Relaxed structures from a DFT study of these cases:
- a 2-atom Mo cluster on monolayer MoTe2
- a single Mo adatom on monolayer MoTe2
- a 3-atom Mo cluster on monolayer MoTe2
- a 4-atom Mo cluster on monolayer MoTe2
- a 5-atom Mo cluster on monolayer MoTe2
- a 6-atom Mo cluster on monolayer MoTe2

They can include metastable forms and reference structures, such as a clean host or a free molecule. Learned potentials proposed many of the starting structures, and made any amorphous part.

A slab (Mo20Te32), relaxed in rev-vdW-DF2:
52
Lattice="14.1524 0 0 7.0762 12.2564 0 0 0 22.0907" pbc="T T F"
Te 7.072 4.069 1.944
Te 5.303 7.096 1.912
Te 7.12 10.244 1.912
Te 10.626 10.226 1.944
Te 1.746 1.035 2.003
Te 5.291 1.031 1.963
Te 8.847 1.024 1.995
Te 12.371 1.023 2.011
Te 3.515 4.098 2.003
Te 10.631 4.08 1.973
Te 14.135 4.096 2.025
Te 8.856 7.144 1.969
Te 12.397 7.138 1.973
Te 15.914 7.16 2.011
Te 14.151 10.211 1.995
Te 17.684 10.217 2.066
Mo 5.452 9.109 3.709
Mo 7.051 0.015 3.778
Mo 10.616 0.065 3.829
Mo 5.309 3.069 3.781
Mo 8.847 3.103 3.774
Mo 12.359 3.057 3.829
Mo 15.907 3.072 3.819
Mo 7.057 6.103 3.751
Mo 10.633 6.118 3.784
Mo 14.146 6.153 3.829
Mo 17.704 6.159 3.804
Mo 8.857 9.221 3.751
Mo 12.35 9.171 3.774
Mo 15.866 9.159 3.829
Mo 21.209 12.23 3.804
Mo 10.611 12.252 3.781
Te 8.837 7.154 5.546
Te 17.909 10.088 5.527
Te 1.766 1.009 5.601
Te 5.275 1.04 5.594
Te 8.762 1.082 5.6
Te 3.547 4.094 5.601
Te 7.07 4.104 5.589
Te 10.594 4.1 5.62
Te 14.136 4.095 5.627
Te 5.351 7.127 5.598
Te 12.36 7.16 5.62
Te 7.118 10.187 5.598
Te 10.595 10.21 5.589
Te 14.059 10.255 5.6
Te 12.408 1.042 5.703
Te 15.916 7.118 5.703
Mo 16.033 9.48 7.229
Mo 17.497 12.015 7.231
Mo 15.524 11.463 8.611
Mo 17.411 10.377 9.027

A slab (Mo21Te32), relaxed in r2SCAN+rVV10:
53
Lattice="14.1584 0 0 7.0792 12.2615 0 0 0 22.1" pbc="T T F"
Te 1.77 1.021 1.97
Te 5.31 1.022 1.974
Te 8.854 1.019 1.966
Te 12.386 1.019 1.966
Te 3.539 4.084 1.983
Te 7.072 4.091 1.971
Te 14.167 4.087 1.972
Te 5.319 7.144 1.995
Te 15.925 7.145 1.985
Te 7.076 10.214 1.972
Te 10.619 10.225 1.966
Te 14.162 10.209 1.974
Te 17.699 10.209 2.009
Te 10.62 4.138 2.079
Te 8.88 7.138 2.094
Te 12.356 7.135 2.096
Mo 10.621 0.015 3.784
Mo 8.794 3.039 3.767
Mo 12.44 3.035 3.769
Mo 1.767 3.053 3.768
Mo 5.312 3.06 3.77
Mo 3.538 6.129 3.78
Mo 7.047 6.088 3.806
Mo 14.201 6.091 3.799
Mo 5.327 9.189 3.792
Mo 15.913 9.184 3.79
Mo 8.851 9.275 3.789
Mo 12.38 9.272 3.79
Mo 10.615 12.257 3.768
Mo 14.167 12.255 3.763
Mo 21.232 12.259 3.762
Mo 10.614 6.133 3.947
Te 1.771 1.017 5.561
Te 5.307 1.016 5.555
Te 8.83 1.003 5.574
Te 12.409 0.999 5.577
Te 3.537 4.07 5.564
Te 7.077 4.064 5.617
Te 14.155 4.073 5.617
Te 5.284 7.143 5.591
Te 15.956 7.142 5.593
Te 8.697 7.28 5.63
Te 12.543 7.263 5.618
Te 17.698 10.217 5.569
Te 7.061 10.261 5.591
Te 10.615 10.257 5.609
Te 14.173 10.254 5.588
Te 10.623 3.898 5.652
Mo 10.598 6.07 7.151
Mo 8.794 4.291 7.934
Mo 12.45 4.345 7.901
Mo 12.721 6.343 8.312
Mo 8.465 6.281 8.377

A slab (Mo21Te32, net moment 2 μB), relaxed in r2SCAN+rVV10:
53
Lattice="14.1584 0 0 7.0792 12.2615 0 0 0 22.1" pbc="T T F"
Te 3.55 4.031 1.949
Te 14.089 10.252 1.919
Te 17.747 10.268 1.91
Te 1.773 1 1.981
Te 5.293 1.025 1.984
Te 8.833 1.036 1.993
Te 12.403 1.031 1.959
Te 7.06 4.089 2.007
Te 10.608 4.107 1.999
Te 14.171 4.103 2.029
Te 8.843 7.133 2.033
Te 12.403 7.135 2.046
Te 7.092 10.207 2.004
Te 10.624 10.193 2.038
Te 5.283 7.148 2.056
Te 15.957 7.167 2.079
Mo 15.923 9.428 3.697
Mo 3.539 0.006 3.795
Mo 10.641 0.006 3.752
Mo 14.157 0.002 3.782
Mo 1.811 3.032 3.775
Mo 5.3 3.046 3.801
Mo 12.354 3.04 3.772
Mo 8.839 3.082 3.792
Mo 3.578 5.954 3.798
Mo 7.076 6.101 3.823
Mo 10.622 6.121 3.833
Mo 14.137 6.121 3.849
Mo 8.839 9.178 3.821
Mo 12.429 9.193 3.823
Mo 19.44 9.268 3.795
Mo 14.12 12.248 3.769
Te 16.038 7.369 5.4
Te 8.845 1.016 5.541
Te 1.762 0.993 5.584
Te 5.321 1 5.593
Te 12.372 1.009 5.574
Te 14.155 3.972 5.58
Te 7.073 4.061 5.607
Te 10.61 4.062 5.6
Te 8.834 7.136 5.62
Te 5.312 7.175 5.616
Te 7.071 10.231 5.595
Te 10.623 10.222 5.588
Te 14.176 10.257 5.607
Te 17.692 10.285 5.586
Te 3.523 3.963 5.702
Te 12.363 7.167 5.667
Mo 14.539 6.206 7.274
Mo 17.375 6.229 7.392
Mo 15.879 4.373 7.961
Mo 15.617 8.019 8.281
Mo 16.312 6.309 9.513

A slab (Mo21Te32, net moment 4 μB), relaxed in r2SCAN+rVV10:
53
Lattice="14.1584 0 0 7.0792 12.2615 0 0 0 22.1" pbc="T T F"
Te 14.216 4.152 1.941
Te 7.076 10.103 1.876
Te 17.692 10.125 1.91
Te 5.312 1.009 2.025
Te 8.845 1.042 2.019
Te 12.384 1.05 2.013
Te 1.785 1.061 1.989
Te 3.561 4.09 2.016
Te 7.067 4.085 2.021
Te 10.566 4.139 1.961
Te 5.313 7.134 2.044
Te 8.856 7.144 2.017
Te 15.931 7.148 2.023
Te 12.389 7.168 2.02
Te 10.603 10.215 2.04
Te 14.168 10.214 2.033
Mo 12.406 3.35 3.74
Mo 7.199 12.034 3.684
Mo 17.596 12.043 3.736
Mo 3.527 0.01 3.813
Mo 5.31 3.054 3.825
Mo 8.849 3.115 3.821
Mo 15.923 3.128 3.805
Mo 3.531 6.114 3.823
Mo 7.099 6.117 3.822
Mo 10.629 6.148 3.817
Mo 14.154 6.149 3.816
Mo 8.795 9.185 3.805
Mo 12.392 9.192 3.824
Mo 15.958 9.188 3.816
Mo 19.474 9.239 3.79
Mo 14.161 12.25 3.82
Te 12.418 1.056 5.096
Te 1.711 1.034 5.573
Te 5.3 1.001 5.612
Te 8.863 1.035 5.603
Te 3.549 4.081 5.62
Te 7.065 4.089 5.624
Te 5.317 7.159 5.58
Te 8.857 7.163 5.612
Te 12.389 7.168 5.622
Te 15.924 7.154 5.613
Te 10.593 10.216 5.589
Te 14.168 10.211 5.612
Te 10.583 4.133 5.661
Te 14.197 4.142 5.659
Te 7.06 10.196 5.66
Te 17.704 10.159 5.676
Mo 11.004 0.287 7.305
Mo 12.315 2.637 7.338
Mo 13.551 0.337 7.45
Mo 10.883 1.912 9.073
Mo 12.813 0.769 9.486

A slab (Mo21Te32, net moment 2 μB), relaxed in r2SCAN+rVV10:
53
Lattice="14.1584 0 0 7.0792 12.2615 0 0 0 22.1" pbc="T T F"
Te 10.613 3.986 1.889
Te 14.235 10.249 1.917
Te 10.56 10.287 1.896
Te 1.758 1.036 1.968
Te 5.332 1.031 2.004
Te 8.863 1.026 2.023
Te 12.383 0.995 1.998
Te 3.556 4.106 2.006
Te 7.105 4.086 2.002
Te 14.125 4.093 2.047
Te 5.322 7.139 2.03
Te 15.936 7.147 2.017
Te 7.06 10.222 2.011
Te 17.694 10.192 2.045
Te 8.881 7.161 2.06
Te 12.342 7.165 2.055
Mo 12.373 9.448 3.677
Mo 3.519 0.008 3.763
Mo 14.165 0.014 3.797
Mo 1.809 3.038 3.775
Mo 12.296 3.029 3.795
Mo 5.333 3.08 3.799
Mo 8.879 3.095 3.805
Mo 10.562 5.856 3.769
Mo 7.077 6.095 3.818
Mo 17.697 6.134 3.83
Mo 14.212 6.151 3.817
Mo 5.319 9.175 3.827
Mo 15.893 9.178 3.827
Mo 8.883 9.303 3.794
Mo 14.18 12.231 3.788
Mo 17.709 12.251 3.814
Te 12.228 7.329 5.275
Te 14.143 4.002 5.55
Te 1.789 1.02 5.59
Te 5.314 1.018 5.558
Te 8.837 1.018 5.584
Te 12.396 0.992 5.606
Te 3.551 4.068 5.597
Te 7.096 4.073 5.622
Te 5.334 7.134 5.62
Te 8.875 7.175 5.575
Te 7.087 10.237 5.602
Te 14.124 10.218 5.627
Te 17.693 10.21 5.602
Te 10.629 10.279 5.6
Te 15.969 7.169 5.67
Te 10.654 3.978 5.778
Mo 13.774 6.267 7.223
Mo 10.927 6.345 7.449
Mo 12.571 8.158 7.941
Mo 12.541 4.484 8.148
Mo 12.06 6.304 9.479

A slab (Mo21Te32), relaxed in r2SCAN+rVV10:
53
Lattice="14.1584 0 0 7.0792 12.2615 0 0 0 22.1" pbc="T T F"
Te 1.767 1.012 1.957
Te 8.83 1.003 1.999
Te 12.384 1.022 1.989
Te 10.625 4.092 1.961
Te 14.164 4.086 1.978
Te 12.389 7.149 2.018
Te 5.302 7.17 1.967
Te 8.863 7.159 1.962
Te 15.921 7.156 1.973
Te 7.073 10.218 1.978
Te 10.625 10.224 1.988
Te 14.154 10.224 2
Te 17.69 10.212 1.972
Te 5.312 1.038 2.057
Te 3.586 4.057 2.098
Te 7.054 4.086 2.078
Mo 0.019 0 3.772
Mo 3.491 0.001 3.791
Mo 15.871 3.006 3.788
Mo 8.914 3.056 3.774
Mo 12.383 3.086 3.773
Mo 10.597 6.111 3.792
Mo 14.182 6.118 3.792
Mo 7.086 6.228 3.774
Mo 17.693 6.2 3.784
Mo 8.853 9.19 3.767
Mo 12.39 9.207 3.798
Mo 15.928 9.189 3.782
Mo 19.455 9.204 3.772
Mo 14.158 12.239 3.82
Mo 17.697 12.235 3.77
Mo 5.351 3.009 3.917
Te 1.744 1.003 5.614
Te 8.864 1.026 5.591
Te 12.392 1.015 5.55
Te 3.415 4.145 5.558
Te 10.641 4.077 5.6
Te 14.134 4.076 5.591
Te 7.26 4.236 5.618
Te 12.387 7.141 5.571
Te 5.294 7.164 5.609
Te 8.864 7.194 5.593
Te 15.921 7.168 5.598
Te 7.075 10.221 5.559
Te 10.594 10.2 5.58
Te 14.175 10.186 5.601
Te 17.7 10.219 5.58
Te 5.278 0.869 5.666
Mo 5.442 3.051 7.163
Mo 7.347 1.407 7.965
Mo 5.553 5.568 7.959
Mo 7.68 3.401 8.282
Mo 3.775 4.575 8.266

A slab (Mo21Te32, net moment 2 μB), relaxed in r2SCAN+rVV10:
53
Lattice="14.1584 0 0 7.0792 12.2615 0 0 0 22.1" pbc="T T F"
Te 1.77 1.016 1.985
Te 5.307 1.003 1.972
Te 8.844 1.023 1.995
Te 12.381 1.026 1.999
Te 3.52 4.09 2.018
Te 7.071 4.092 2.01
Te 10.615 4.091 1.996
Te 14.141 4.09 1.976
Te 12.396 7.148 2
Te 5.297 7.167 2.019
Te 8.865 7.164 1.972
Te 7.084 10.221 1.984
Te 10.626 10.214 2.014
Te 14.166 10.213 2
Te 17.688 10.232 1.976
Te 15.953 7.138 2.062
Mo 3.547 0.011 3.793
Mo 7.07 0.001 3.79
Mo 5.287 3.02 3.776
Mo 8.863 3.057 3.789
Mo 12.391 3.075 3.792
Mo 15.873 3.054 3.782
Mo 3.587 6.102 3.813
Mo 10.614 6.139 3.79
Mo 14.13 6.088 3.805
Mo 7.109 6.173 3.776
Mo 8.843 9.184 3.793
Mo 12.406 9.186 3.8
Mo 15.951 9.243 3.805
Mo 19.45 9.25 3.782
Mo 7.083 12.259 3.778
Mo 17.69 12.255 3.792
Te 7.048 4.105 5.545
Te 1.753 1.009 5.582
Te 5.315 1.011 5.599
Te 8.847 1.022 5.586
Te 12.387 1.023 5.573
Te 3.519 3.932 5.629
Te 10.618 4.088 5.585
Te 14.144 4.072 5.614
Te 12.377 7.145 5.596
Te 5.433 7.247 5.629
Te 8.861 7.153 5.599
Te 15.899 7.17 5.577
Te 7.082 10.238 5.583
Te 10.62 10.217 5.577
Te 14.159 10.232 5.595
Te 17.704 10.238 5.614
Mo 3.628 6.081 7.24
Mo 6.031 4.694 8.118
Mo 3.965 3.809 8.477
Mo 5.761 6.928 8.48
Mo 3.943 5.902 9.562

A slab (Mo21Te32), relaxed in PBEsol:
53
Lattice="13.9651 0 0 6.9826 12.0942 0 0 0 21.7983" pbc="T T F"
Te 1.748 0.997 1.895
Te 8.708 0.979 1.92
Te 12.216 1.007 1.934
Te 10.482 4.034 1.891
Te 13.97 4.03 1.914
Te 5.225 7.075 1.896
Te 8.748 7.066 1.889
Te 15.702 7.057 1.91
Te 6.976 10.077 1.914
Te 10.482 10.094 1.934
Te 13.96 10.088 1.944
Te 17.451 10.069 1.906
Te 5.245 1.032 1.99
Te 3.535 4 2.049
Te 6.955 4.03 2.035
Te 12.219 7.049 1.969
Mo 3.453 0.016 3.743
Mo 8.809 2.987 3.714
Mo 15.643 2.958 3.738
Mo 12.213 3.051 3.72
Mo 10.436 6.019 3.741
Mo 13.996 6.027 3.744
Mo 17.452 6.124 3.735
Mo 6.992 6.172 3.716
Mo 8.73 9.061 3.714
Mo 12.219 9.088 3.75
Mo 15.718 9.062 3.729
Mo 19.189 9.075 3.717
Mo 7.008 12.09 3.718
Mo 17.446 12.063 3.711
Mo 13.967 12.086 3.77
Mo 5.271 2.955 3.885
Te 12.221 0.998 5.497
Te 3.349 4.097 5.51
Te 7.174 4.184 5.512
Te 12.213 7.04 5.522
Te 6.977 10.079 5.515
Te 10.446 10.065 5.536
Te 17.461 10.08 5.537
Te 5.22 0.848 5.648
Te 1.72 0.986 5.579
Te 8.741 1.009 5.563
Te 10.491 4.015 5.565
Te 13.935 4.017 5.558
Te 5.221 7.068 5.573
Te 8.743 7.101 5.561
Te 15.704 7.073 5.563
Te 13.988 10.05 5.557
Mo 5.364 3.056 7.109
Mo 7.25 1.441 7.896
Mo 5.479 5.516 7.886
Mo 7.641 3.436 8.126
Mo 3.673 4.57 8.2

A slab (Mo21Te32), relaxed in rev-vdW-DF2:
53
Lattice="14.1524 0 0 7.0762 12.2564 0 0 0 22.0907" pbc="T T F"
Te 1.768 1.01 1.938
Te 10.622 4.087 1.937
Te 5.294 7.166 1.945
Te 8.861 7.161 1.937
Te 5.314 1.046 2.04
Te 8.826 0.993 1.968
Te 12.379 1.018 1.974
Te 14.157 4.085 1.956
Te 12.383 7.147 2.006
Te 15.916 7.151 1.959
Te 7.069 10.211 1.961
Te 10.622 10.228 1.975
Te 14.147 10.225 1.989
Te 17.685 10.203 1.951
Te 3.58 4.056 2.087
Te 7.056 4.086 2.073
Mo 3.495 0.012 3.791
Mo 8.924 3.028 3.767
Mo 15.855 3 3.784
Mo 12.378 3.087 3.768
Mo 10.582 6.105 3.787
Mo 14.178 6.11 3.791
Mo 7.083 6.247 3.769
Mo 17.687 6.197 3.79
Mo 8.849 9.185 3.765
Mo 12.382 9.208 3.799
Mo 15.927 9.187 3.78
Mo 19.444 9.195 3.768
Mo 14.156 12.249 3.824
Mo 17.682 12.225 3.761
Mo 7.098 12.253 3.769
Mo 5.343 3.007 3.931
Te 1.741 1.001 5.632
Te 8.858 1.022 5.625
Te 12.383 1.012 5.557
Te 3.398 4.143 5.571
Te 10.639 4.073 5.615
Te 14.123 4.071 5.609
Te 7.271 4.233 5.577
Te 12.379 7.136 5.58
Te 5.292 7.157 5.636
Te 8.863 7.196 5.612
Te 15.912 7.168 5.615
Te 7.07 10.213 5.571
Te 10.589 10.202 5.594
Te 14.171 10.185 5.614
Te 17.695 10.215 5.596
Te 5.284 0.875 5.698
Mo 5.444 3.097 7.196
Mo 7.337 1.483 8.013
Mo 5.512 5.563 8.006
Mo 7.723 3.485 8.245
Mo 3.718 4.579 8.318

A slab (Mo21Te32), relaxed in PBEsol:
53
Lattice="13.9651 0 0 6.9826 12.0942 0 0 0 21.7983" pbc="T T F"
Te 1.745 1.008 1.933
Te 5.236 0.991 1.912
Te 8.734 1.002 1.934
Te 7.002 4.02 1.915
Te 10.482 4.029 1.934
Te 13.964 4.031 1.928
Te 8.742 7.064 1.912
Te 12.218 7.053 1.941
Te 6.982 10.079 1.933
Te 13.966 10.081 1.941
Te 17.456 10.079 1.928
Te 12.223 1.006 1.952
Te 3.485 4.044 1.959
Te 5.223 7.054 1.959
Te 15.694 7.064 1.953
Te 10.47 10.081 1.96
Mo 3.494 0.021 3.748
Mo 6.978 0.01 3.736
Mo 5.263 3.003 3.713
Mo 8.745 3.014 3.734
Mo 12.227 3.035 3.746
Mo 15.682 3.014 3.745
Mo 7.013 6.035 3.714
Mo 10.463 6.047 3.736
Mo 17.426 6.064 3.733
Mo 8.711 9.057 3.748
Mo 12.228 9.066 3.748
Mo 19.196 9.1 3.745
Mo 6.996 12.086 3.744
Mo 17.451 12.082 3.746
Mo 13.948 6.031 3.752
Mo 15.716 9.093 3.751
Te 8.732 1.005 5.545
Te 12.221 1.007 5.537
Te 3.519 3.945 5.543
Te 6.966 4.041 5.529
Te 10.478 4.029 5.545
Te 12.197 7.049 5.549
Te 5.325 7.074 5.543
Te 10.47 10.081 5.537
Te 13.959 10.1 5.549
Te 1.74 1.006 5.558
Te 5.247 1.016 5.55
Te 13.964 4.026 5.571
Te 8.726 7.042 5.55
Te 15.631 7.101 5.56
Te 6.982 10.085 5.558
Te 17.46 10.082 5.57
Mo 3.512 6.035 7.212
Mo 5.918 4.646 8.058
Mo 3.848 3.807 8.447
Mo 5.611 6.858 8.446
Mo 3.919 5.8 9.588

A slab (Mo21Te32), relaxed in rev-vdW-DF2:
53
Lattice="14.1524 0 0 7.0762 12.2564 0 0 0 22.0907" pbc="T T F"
Te 1.768 1.02 1.977
Te 5.307 1.003 1.957
Te 8.851 1.016 1.981
Te 12.386 1.019 1.996
Te 3.532 4.095 1.999
Te 7.096 4.075 1.96
Te 10.622 4.083 1.981
Te 14.149 4.086 1.974
Te 5.297 7.149 1.999
Te 12.382 7.148 1.986
Te 8.86 7.157 1.958
Te 15.903 7.16 1.996
Te 7.077 10.215 1.976
Te 10.613 10.215 2.002
Te 14.153 10.216 1.985
Te 17.688 10.217 1.973
Mo 3.541 0.018 3.797
Mo 7.072 0.008 3.789
Mo 5.333 3.044 3.763
Mo 8.861 3.054 3.787
Mo 12.39 3.074 3.798
Mo 15.892 3.055 3.793
Mo 7.107 6.115 3.765
Mo 10.606 6.128 3.788
Mo 14.134 6.113 3.803
Mo 17.661 6.145 3.776
Mo 8.831 9.18 3.797
Mo 12.392 9.187 3.799
Mo 15.925 9.216 3.803
Mo 19.454 9.223 3.792
Mo 7.089 12.249 3.794
Mo 17.685 12.246 3.798
Te 1.764 1.018 5.613
Te 5.316 1.027 5.604
Te 8.848 1.019 5.605
Te 12.386 1.02 5.596
Te 3.564 4.004 5.594
Te 7.057 4.096 5.589
Te 10.618 4.084 5.605
Te 14.151 4.08 5.627
Te 8.846 7.14 5.605
Te 12.362 7.145 5.609
Te 5.39 7.169 5.593
Te 15.848 7.192 5.619
Te 7.076 10.219 5.613
Te 10.611 10.216 5.595
Te 14.146 10.234 5.609
Te 17.695 10.217 5.626
Mo 3.563 6.115 7.291
Mo 5.985 4.715 8.16
Mo 3.895 3.876 8.54
Mo 5.673 6.944 8.536
Mo 3.957 5.889 9.683

A slab (Mo22Te32, net moment 2 μB), relaxed in r2SCAN+rVV10:
54
Lattice="14.1584 0 0 7.0792 12.2615 0 0 0 22.1" pbc="T T F"
Te 3.541 4.022 1.948
Te 14.104 10.258 1.934
Te 1.768 1.012 2.018
Te 5.296 1.026 2.01
Te 8.837 1.018 2.011
Te 12.39 1.013 2.003
Te 7.068 4.073 2.001
Te 10.604 4.089 2.004
Te 14.159 4.06 1.979
Te 8.855 7.149 2.009
Te 5.318 7.169 2.029
Te 12.379 7.157 1.983
Te 15.96 7.186 2.038
Te 7.103 10.229 2.004
Te 10.62 10.211 2.042
Te 17.727 10.243 1.982
Mo 15.865 9.373 3.75
Mo 3.54 0.012 3.818
Mo 10.622 0.009 3.793
Mo 1.784 3.064 3.801
Mo 5.298 3.062 3.807
Mo 8.834 3.063 3.799
Mo 12.372 3.057 3.78
Mo 3.593 5.984 3.768
Mo 7.111 6.099 3.794
Mo 10.626 6.129 3.802
Mo 14.106 6.094 3.758
Mo 8.836 9.183 3.821
Mo 12.434 9.195 3.804
Mo 19.501 9.259 3.812
Mo 14.127 12.247 3.797
Mo 7.083 12.257 3.816
Te 15.943 7.216 5.363
Te 5.322 7.16 5.545
Te 1.765 1.021 5.608
Te 5.314 1.021 5.608
Te 8.836 1.02 5.585
Te 12.378 1.03 5.596
Te 3.526 4.061 5.649
Te 7.083 4.073 5.607
Te 10.609 4.074 5.593
Te 14.146 4.083 5.564
Te 8.855 7.133 5.607
Te 12.421 7.137 5.608
Te 7.097 10.231 5.633
Te 10.632 10.207 5.589
Te 14.147 10.247 5.641
Te 17.696 10.215 5.606
Mo 15.845 7.24 8.046
Mo 16.999 5.16 8.15
Mo 13.499 6.705 8.248
Mo 4.424 7.09 8.205
Mo 17.539 8.946 8.209
Mo 14.53 4.849 8.251

A slab (Mo22Te32, net moment 4 μB), relaxed in r2SCAN+rVV10:
54
Lattice="14.1584 0 0 7.0792 12.2615 0 0 0 22.1" pbc="T T F"
Te 1.693 1.079 1.913
Te 12.4 7.058 1.914
Te 5.348 1.049 1.995
Te 8.866 1.032 2.01
Te 12.382 1.014 2.042
Te 3.525 4.087 2.021
Te 7.074 4.087 2.015
Te 10.609 4.085 2.042
Te 14.148 4.081 2
Te 8.845 7.116 1.97
Te 15.921 7.14 2.021
Te 5.31 7.153 2.031
Te 7.046 10.233 1.97
Te 10.654 10.238 2.016
Te 14.201 10.238 1.994
Te 17.695 10.214 2.015
Mo 3.443 0.223 3.724
Mo 12.534 9.001 3.724
Mo 8.743 9.135 3.735
Mo 7.115 0.021 3.816
Mo 5.304 3.081 3.809
Mo 8.83 3.056 3.823
Mo 12.404 3.074 3.817
Mo 15.895 3.055 3.804
Mo 7.094 6.126 3.81
Mo 14.133 6.107 3.804
Mo 17.69 6.126 3.815
Mo 10.636 6.178 3.804
Mo 15.939 9.184 3.809
Mo 19.471 9.211 3.81
Mo 17.68 12.25 3.822
Mo 7.129 12.253 3.804
Te 10.686 10.257 5.167
Te 5.319 1.033 5.608
Te 8.863 1.03 5.631
Te 12.394 1.013 5.585
Te 3.522 4.083 5.6
Te 7.064 4.092 5.614
Te 10.614 4.097 5.585
Te 14.16 4.088 5.616
Te 8.858 7.147 5.628
Te 15.916 7.14 5.6
Te 5.312 7.154 5.596
Te 7.079 10.229 5.627
Te 14.173 10.22 5.608
Te 17.695 10.202 5.614
Te 1.732 1.054 5.672
Te 12.398 7.104 5.672
Mo 9.294 9.453 7.285
Mo 11.982 9.453 7.351
Mo 10.638 11.781 7.35
Mo 10.593 8.8 9.299
Mo 9.378 10.904 9.3
Mo 11.809 10.905 9.351

A slab (Mo22Te32), relaxed in r2SCAN+rVV10:
54
Lattice="14.1584 0 0 7.0792 12.2615 0 0 0 22.1" pbc="T T F"
Te 12.397 0.921 1.901
Te 8.765 7.21 1.901
Te 1.759 1.006 2.024
Te 5.307 1.021 2.029
Te 8.843 0.994 1.984
Te 3.54 4.082 2.02
Te 7.052 4.096 1.984
Te 10.649 4.104 2.002
Te 14.206 4.114 1.987
Te 5.3 7.146 2.041
Te 12.436 7.18 1.987
Te 15.948 7.164 2.012
Te 7.07 10.213 2.007
Te 10.6 10.217 2.023
Te 14.154 10.221 2.02
Te 17.687 10.214 2.041
Mo 12.53 2.868 3.699
Mo 10.518 6.352 3.698
Mo 7.084 0 3.815
Mo 10.644 0.044 3.801
Mo 8.763 3.016 3.751
Mo 1.777 3.05 3.807
Mo 5.312 3.07 3.815
Mo 7.128 6.131 3.8
Mo 17.68 6.121 3.826
Mo 14.199 6.154 3.818
Mo 5.323 9.204 3.818
Mo 8.816 9.176 3.807
Mo 12.379 9.209 3.807
Mo 15.911 9.186 3.826
Mo 21.204 12.243 3.807
Mo 10.612 12.257 3.818
Te 10.722 4.147 5.174
Te 1.754 1.008 5.6
Te 5.308 1.021 5.609
Te 8.86 1.006 5.628
Te 3.531 4.069 5.613
Te 7.071 4.105 5.628
Te 14.167 4.086 5.603
Te 5.318 7.146 5.588
Te 12.391 7.16 5.602
Te 15.941 7.16 5.636
Te 7.08 10.218 5.616
Te 10.6 10.211 5.6
Te 14.138 10.22 5.613
Te 17.697 10.229 5.588
Te 12.387 0.999 5.668
Te 8.829 7.162 5.667
Mo 9.251 3.297 7.204
Mo 11.991 3.439 7.433
Mo 10.744 5.596 7.436
Mo 10.374 2.57 9.282
Mo 9.187 4.629 9.285
Mo 11.596 4.647 9.505

A slab (Mo22Te32), relaxed in r2SCAN+rVV10:
54
Lattice="14.1584 0 0 7.0792 12.2615 0 0 0 22.1" pbc="T T F"
Te 7.106 9.77 1.339
Te 12.301 1.256 1.733
Te 5.258 6.819 1.688
Te 17.723 10.252 1.837
Te 8.774 1.074 1.884
Te 10.59 4.163 1.943
Te 8.846 7.092 1.904
Te 15.912 7.136 1.875
Te 14.032 10.303 1.948
Te 7.079 3.984 1.994
Te 14.255 4.168 1.977
Te 12.351 7.248 2.003
Te 5.245 1.022 2.08
Te 3.487 3.989 2.099
Te 10.415 10.362 2.214
Te 1.49 0.888 2.528
Mo 20.389 11.381 3.215
Mo 5.482 8.842 3.375
Mo 10.586 0.214 3.613
Mo 15.827 9.173 3.608
Mo 12.441 3.312 3.708
Mo 7.05 6.097 3.668
Mo 17.712 6.202 3.715
Mo 8.417 9.127 3.743
Mo 7.146 0.043 3.819
Mo 8.905 3.037 3.781
Mo 10.575 6.174 3.765
Mo 14.174 6.208 3.766
Mo 12.322 9.272 3.804
Mo 5.348 3.052 3.87
Mo 15.857 3.203 3.968
Mo 3.633 0.188 4.058
Mo 8.083 11.556 4.786
Te 17.793 10.218 5.007
Te 12.791 1.081 5.096
Te 5.395 7.188 5.535
Te 8.751 7.171 5.541
Te 15.961 7.256 5.52
Te 14.192 10.217 5.542
Te 7.152 4.124 5.561
Te 10.641 4.137 5.566
Te 3.599 4.249 5.604
Te 12.348 7.224 5.556
Te 10.423 10.216 5.585
Te 9.004 1.011 5.653
Te 5.496 1.083 5.749
Te 14.107 4.274 5.658
Mo 6.19 9.901 5.892
Te 2.042 1.402 6.203
Mo 18.472 11.791 6.968
Mo 6.928 11.985 7.125
Mo 18.213 9.672 7.864
Te 8.04 9.766 8.219
Mo 19.777 10.62 8.984

A slab (Mo22Te32, net moment 1.6 μB), relaxed in PBEsol:
54
Lattice="13.9651 0 0 6.9826 12.0942 0 0 0 21.7983" pbc="T T F"
Te 8.728 0.998 1.94
Te 12.216 0.997 1.93
Te 3.484 4.011 1.898
Te 6.971 4.02 1.937
Te 10.459 4.033 1.936
Te 13.962 3.999 1.916
Te 5.259 7.069 1.936
Te 8.737 7.052 1.939
Te 12.206 7.059 1.92
Te 13.932 10.097 1.887
Te 17.483 10.092 1.911
Te 1.748 1.012 1.965
Te 5.234 1.025 1.967
Te 15.716 7.068 1.966
Te 6.997 10.084 1.96
Te 10.481 10.075 1.975
Mo 8.718 3.015 3.74
Mo 12.196 3.008 3.724
Mo 3.551 5.98 3.712
Mo 7.007 6.028 3.735
Mo 10.478 6.043 3.745
Mo 13.899 5.999 3.712
Mo 15.686 9.19 3.698
Mo 13.969 12.066 3.742
Mo 17.464 12.09 3.739
Mo 3.493 0.008 3.767
Mo 13.95 0.01 3.76
Mo 1.76 3.051 3.757
Mo 5.212 3.062 3.754
Mo 8.727 9.049 3.766
Mo 12.264 9.064 3.754
Mo 19.201 9.086 3.758
Te 15.703 7.091 5.346
Te 5.254 1.019 5.548
Te 8.727 1.004 5.545
Te 10.459 4.016 5.548
Te 13.939 4.018 5.541
Te 5.263 7.056 5.533
Te 1.743 1.017 5.561
Te 12.201 1.015 5.559
Te 6.993 4.024 5.561
Te 3.467 4.06 5.617
Te 8.734 7.033 5.565
Te 12.242 7.037 5.573
Te 6.989 10.085 5.569
Te 10.49 10.071 5.553
Te 13.975 10.086 5.59
Te 17.451 10.063 5.575
Mo 15.599 7.183 8.013
Mo 16.726 5.103 8.085
Mo 4.349 7 8.141
Mo 17.297 8.862 8.137
Mo 14.281 4.809 8.192
Mo 13.262 6.66 8.186
